Relaxed crystal structures

Zr2Ni3Ge4 (Cmce), relaxed in r2SCAN:
{"group": "Cmce", "cell": {"a": 5.384, "b": 13.959, "c": 7.036}, "sites": [["Zr", "8f", 0, 0.1075, 0.4042], ["Ni", "4a", 0, 0, 0], ["Ni", "8e", 0.25, 0.2763, 0.25], ["Ge", "8e", 0.25, 0.4439, 0.25], ["Ge", "8f", 0, 0.1848, 0.0302]]}

Zr2Ni3Ge4 (Cmce), relaxed in PBEsol:
{"group": "Cmce", "cell": {"a": 5.342, "b": 13.885, "c": 7.009}, "sites": [["Zr", "8f", 0, 0.1071, 0.4039], ["Ni", "4a", 0, 0, 0], ["Ni", "8e", 0.25, 0.2756, 0.25], ["Ge", "8e", 0.25, 0.4435, 0.25], ["Ge", "8f", 0, 0.1842, 0.0297]]}

LaFeNi8Ge4 (Fmm2), relaxed in r2SCAN:
{"group": "Fmm2", "cell": {"a": 11.224, "b": 11.327, "c": 11.707}, "sites": [["La", "8b", 0.25, 0.25, 0], ["Fe", "8d", 0.1127, 0, 0.0759], ["Ni", "4a", 0, 0, 0.253], ["Ni", "4a", 0, 0, 0.7518], ["Ni", "8c", 0, 0.1184, 0.5689], ["Ni", "8c", 0, 0.1225, 0.9322], ["Ni", "8d", 0.126, 0, 0.4322], ["Ni", "16e", 0.1136, 0.1808, 0.7518], ["Ni", "16e", 0.1804, 0.1136, 0.248], ["Ge", "8c", 0, 0.1843, 0.1311], ["Ge", "8c", 0, 0.1737, 0.3732], ["Ge", "8d", 0.1744, 0, 0.8703], ["Ge", "8d", 0.173, 0, 0.6305]]}

LaFeNi8Ge4 (I4/mcm), relaxed in r2SCAN:
{"group": "I4/mcm", "cell": {"a": 7.965, "c": 11.717}, "sites": [["La", "4a", 0, 0, 0.25], ["Fe", "4d", 0, 0.5, 0], ["Ni", "16k", 0.0623, 0.2085, 0], ["Ni", "16l", 0.6197, 0.1197, 0.1807], ["Ge", "16l", 0.1805, 0.6805, 0.1223]]}

CaNi6Ge4 (P-6m2), relaxed in r2SCAN:
{"group": "P-6m2", "cell": {"a": 6.773, "c": 3.734}, "sites": [["Ca", "1a", 0, 0, 0], ["Ni", "3j", 0.5371, 0.4629, 0], ["Ni", "3k", 0.207, 0.793, 0.5], ["Ge", "1c", "1/3", "2/3", 0], ["Ge", "3k", 0.8086, 0.1914, 0.5]]}

Hf3Ni4Ge2Si2 (Immm), relaxed in r2SCAN:
{"group": "Immm", "cell": {"a": 3.847, "b": 6.397, "c": 12.714}, "sites": [["Hf", "2a", 0, 0, 0], ["Hf", "4j", 0.5, 0, 0.3712], ["Ni", "8l", 0, 0.3011, 0.3191], ["Ge", "4h", 0, 0.2007, 0.5], ["Si", "4i", 0, 0, 0.2134]]}
